Relaxed crystal structures

Mg2CdZnS4 (I-42m), relaxed in r2SCANh:
{"group": "I-42m", "cell": {"a": 5.666, "c": 11.181}, "sites": [["Mg", "4d", 0, 0.5, 0.25], ["Cd", "2a", 0, 0, 0], ["Zn", "2b", 0, 0, 0.5], ["S", "8i", 0.2353, 0.2353, 0.3747]]}

Mg8Cd4Zn3SnS16 (I-4m2), relaxed in r2SCANh:
{"group": "I-4m2", "cell": {"a": 8.083, "c": 22.728}, "sites": [["Mg", "16j", 0.2415, 0.2581, 0.1212], ["Cd", "4e", 0, 0, 0.2501], ["Cd", "4f", 0, 0.5, 0.5077], ["Zn", "2a", 0, 0, 0], ["Zn", "2b", 0, 0, 0.5], ["Zn", "2c", 0, 0.5, 0.25], ["Sn", "2d", 0, 0.5, 0.75], ["S", "8i", 0.2288, 0, 0.0644], ["S", "8i", 0.2345, 0, 0.3243], ["S", "8i", 0.2443, 0, 0.557], ["S", "8i", 0.2648, 0, 0.8121]]}

PbMg7Cd4Zn4S16 (I-4), relaxed in r2SCANh:
{"group": "I-4", "cell": {"a": 8.095, "c": 22.538}, "sites": [["Pb", "2a", 0, 0, 0], ["Mg", "2b", 0, 0, 0.5], ["Mg", "2c", 0, 0.5, 0.25], ["Mg", "2d", 0, 0.5, 0.75], ["Mg", "4e", 0, 0, 0.2443], ["Mg", "4f", 0, 0.5, 0.0005], ["Cd", "8g", 0.242, 0.2432, 0.628], ["Zn", "8g", 0.2431, 0.7561, 0.6281], ["S", "8g", 0.0142, 0.2549, 0.8139], ["S", "8g", 0.0152, 0.2427, 0.3077], ["S", "8g", 0.0145, 0.723, 0.0724], ["S", "8g", 0.0155, 0.7503, 0.5622]]}

Mg8Cd4Zn4OS15 (Cm), relaxed in r2SCANh:
{"group": "Cm", "cell": {"a": 23.28, "b": 7.946, "c": 7.941, "beta": 109.58}, "sites": [["Mg", "4b", 0, 0.215, 0], ["Mg", "4b", 0.0122, 0.2484, 0.5072], ["Mg", "4b", 0.2594, 0.2547, 0.7525], ["Mg", "4b", 0.266, 0.2558, 0.2567], ["Cd", "2a", 0.1377, 0, 0.3762], ["Cd", "2a", 0.3871, 0, 0.1286], ["Cd", "2a", 0.6295, 0, 0.885], ["Cd", "2a", 0.8939, 0, 0.6571], ["Zn", "2a", 0.1363, 0, 0.8842], ["Zn", "2a", 0.3878, 0, 0.6375], ["Zn", "2a", 0.632, 0, 0.3693], ["Zn", "2a", 0.8953, 0, 0.1107], ["O", "2a", 0.9514, 0, 0.9614], ["S", "2a", 0.1986, 0, 0.7067], ["S", "2a", 0.2042, 0, 0.1802], ["S", "2a", 0.4494, 0, 0.458], ["S", "2a", 0.4521, 0, 0.9317], ["S", "2a", 0.6926, 0, 0.6744], ["S", "2a", 0.6994, 0, 0.2074], ["S", "2a", 0.9489, 0, 0.4236], ["S", "4b", 0.0693, 0.228, 0.8241], ["S", "4b", 0.0706, 0.2587, 0.3063], ["S", "4b", 0.3268, 0.2414, 0.5749], ["S", "4b", 0.3275, 0.2716, 0.0606]]}

Mg8Cd4Zn4TeS15 (Cm), relaxed in r2SCANh:
{"group": "Cm", "cell": {"a": 23.862, "b": 8.08, "c": 8.086, "beta": 109.59}, "sites": [["Mg", "4b", 0, 0.2291, 0], ["Mg", "4b", 0.0083, 0.2494, 0.5108], ["Mg", "4b", 0.2565, 0.2468, 0.2602], ["Mg", "4b", 0.2608, 0.2454, 0.7657], ["Cd", "2a", 0.1322, 0, 0.3851], ["Cd", "2a", 0.3838, 0, 0.1402], ["Cd", "2a", 0.6394, 0, 0.8769], ["Cd", "2a", 0.8786, 0, 0.6245], ["Zn", "2a", 0.1327, 0, 0.8832], ["Zn", "2a", 0.383, 0, 0.6331], ["Zn", "2a", 0.6394, 0, 0.4116], ["Zn", "2a", 0.8798, 0, 0.1379], ["Te", "2a", 0.5701, 0, 0.0878], ["S", "2a", 0.0703, 0, 0.0577], ["S", "2a", 0.0702, 0, 0.5878], ["S", "2a", 0.32, 0, 0.3381], ["S", "2a", 0.3239, 0, 0.8136], ["S", "2a", 0.5706, 0, 0.561], ["S", "2a", 0.8158, 0, 0.3027], ["S", "2a", 0.8203, 0, 0.8385], ["S", "4b", 0.1975, 0.2297, 0.9476], ["S", "4b", 0.1978, 0.2594, 0.4576], ["S", "4b", 0.4427, 0.2399, 0.6889], ["S", "4b", 0.4432, 0.2691, 0.2016]]}

Mg8HgCd3Zn4S16 (I-4m2), relaxed in r2SCANh:
{"group": "I-4m2", "cell": {"a": 8.018, "c": 22.338}, "sites": [["Mg", "16j", 0.2497, 0.2502, 0.375], ["Hg", "2a", 0, 0, 0], ["Cd", "2b", 0, 0, 0.5], ["Cd", "2c", 0, 0.5, 0.25], ["Cd", "2d", 0, 0.5, 0.75], ["Zn", "4e", 0, 0, 0.25], ["Zn", "4f", 0, 0.5, 0.0004], ["S", "8i", 0.2351, 0, 0.3126], ["S", "8i", 0.2351, 0, 0.8126], ["S", "8i", 0.2647, 0, 0.5627], ["S", "8i", 0.2669, 0, 0.063]]}

Mg8Cd4Zn4SeS15 (Cm), relaxed in r2SCANh:
{"group": "Cm", "cell": {"a": 23.801, "b": 8.034, "c": 8.037, "beta": 109.65}, "sites": [["Mg", "4b", 0, 0.242, 0], ["Mg", "4b", 0.003, 0.2497, 0.504], ["Mg", "4b", 0.2524, 0.2488, 0.2539], ["Mg", "4b", 0.254, 0.2483, 0.7561], ["Cd", "2a", 0.1276, 0, 0.379], ["Cd", "2a", 0.3782, 0, 0.1309], ["Cd", "2a", 0.6302, 0, 0.8758], ["Cd", "2a", 0.8763, 0, 0.6249], ["Zn", "2a", 0.1279, 0, 0.8781], ["Zn", "2a", 0.3779, 0, 0.6282], ["Zn", "2a", 0.6305, 0, 0.39], ["Zn", "2a", 0.8767, 0, 0.1298], ["Se", "2a", 0.5651, 0, 0.0817], ["S", "2a", 0.0654, 0, 0.0516], ["S", "2a", 0.0652, 0, 0.5813], ["S", "2a", 0.3151, 0, 0.3314], ["S", "2a", 0.3166, 0, 0.8037], ["S", "2a", 0.5653, 0, 0.5527], ["S", "2a", 0.8136, 0, 0.2996], ["S", "2a", 0.8152, 0, 0.8315], ["S", "4b", 0.1912, 0.2332, 0.9415], ["S", "4b", 0.1914, 0.2627, 0.4453], ["S", "4b", 0.4395, 0.2369, 0.6882], ["S", "4b", 0.4397, 0.2665, 0.1929]]}

CaMg8Cd4Zn3S16 (I-4m2), relaxed in r2SCANh:
{"group": "I-4m2", "cell": {"a": 8.066, "c": 22.685}, "sites": [["Ca", "2a", 0, 0, 0], ["Mg", "16j", 0.2428, 0.2435, 0.3718], ["Cd", "4e", 0, 0, 0.2435], ["Cd", "4f", 0, 0.5, 0.0005], ["Zn", "2b", 0, 0, 0.5], ["Zn", "2c", 0, 0.5, 0.25], ["Zn", "2d", 0, 0.5, 0.75], ["S", "8i", 0.2353, 0, 0.4378], ["S", "8i", 0.2572, 0, 0.6921], ["S", "8i", 0.2586, 0, 0.928], ["S", "8i", 0.2702, 0, 0.1859]]}

Mg8Cd4Zn3BeS16 (I-4m2), relaxed in r2SCANh:
{"group": "I-4m2", "cell": {"a": 7.966, "c": 22.175}, "sites": [["Mg", "16j", 0.2457, 0.2542, 0.6269], ["Cd", "4e", 0, 0, 0.249], ["Cd", "4f", 0, 0.5, 0.0037], ["Zn", "2a", 0, 0, 0], ["Zn", "2b", 0, 0, 0.5], ["Zn", "2c", 0, 0.5, 0.25], ["Be", "2d", 0, 0.5, 0.75], ["S", "8i", 0.231, 0, 0.9346], ["S", "8i", 0.2381, 0, 0.4383], ["S", "8i", 0.2642, 0, 0.6873], ["S", "8i", 0.2809, 0, 0.1926]]}

Mg8Cd4Zn3SnS16 (Cm), no spin, relaxed in r2SCANh:
{"group": "Cm", "cell": {"a": 23.892, "b": 8.066, "c": 8.008, "beta": 107.55}, "sites": [["Mg", "4b", 0, 0.2391, 0], ["Mg", "4b", 0.0073, 0.2483, 0.5183], ["Mg", "4b", 0.258, 0.2419, 0.2791], ["Mg", "4b", 0.2616, 0.2432, 0.7997], ["Cd", "2a", 0.1306, 0, 0.4022], ["Cd", "2a", 0.3885, 0, 0.158], ["Cd", "2a", 0.6299, 0, 0.8808], ["Cd", "2a", 0.8756, 0, 0.6336], ["Zn", "2a", 0.1317, 0, 0.9042], ["Zn", "2a", 0.3819, 0, 0.6474], ["Zn", "2a", 0.8812, 0, 0.1512], ["Sn", "2a", 0.6402, 0, 0.3487], ["S", "2a", 0.0682, 0, 0.0789], ["S", "2a", 0.069, 0, 0.6104], ["S", "2a", 0.3219, 0, 0.3521], ["S", "2a", 0.325, 0, 0.8413], ["S", "2a", 0.5484, 0, 0.0207], ["S", "2a", 0.5707, 0, 0.5513], ["S", "2a", 0.8144, 0, 0.315], ["S", "2a", 0.8194, 0, 0.859], ["S", "4b", 0.1926, 0.2365, 0.9729], ["S", "4b", 0.2037, 0.2363, 0.4938], ["S", "4b", 0.4394, 0.2429, 0.6937], ["S", "4b", 0.4451, 0.2707, 0.2126]]}

PbMg7Cd4Zn4S16 (I-4), no spin, relaxed in r2SCANh:
{"group": "I-4", "cell": {"a": 8.094, "c": 22.54}, "sites": [["Pb", "2a", 0, 0, 0], ["Mg", "2b", 0, 0, 0.5], ["Mg", "2c", 0, 0.5, 0.25], ["Mg", "2d", 0, 0.5, 0.75], ["Mg", "4e", 0, 0, 0.2443], ["Mg", "4f", 0, 0.5, 0.0005], ["Cd", "8g", 0.2421, 0.2432, 0.628], ["Zn", "8g", 0.243, 0.7561, 0.6281], ["S", "8g", 0.0142, 0.2549, 0.8139], ["S", "8g", 0.0152, 0.2427, 0.3078], ["S", "8g", 0.0146, 0.723, 0.0724], ["S", "8g", 0.0155, 0.7503, 0.5622]]}
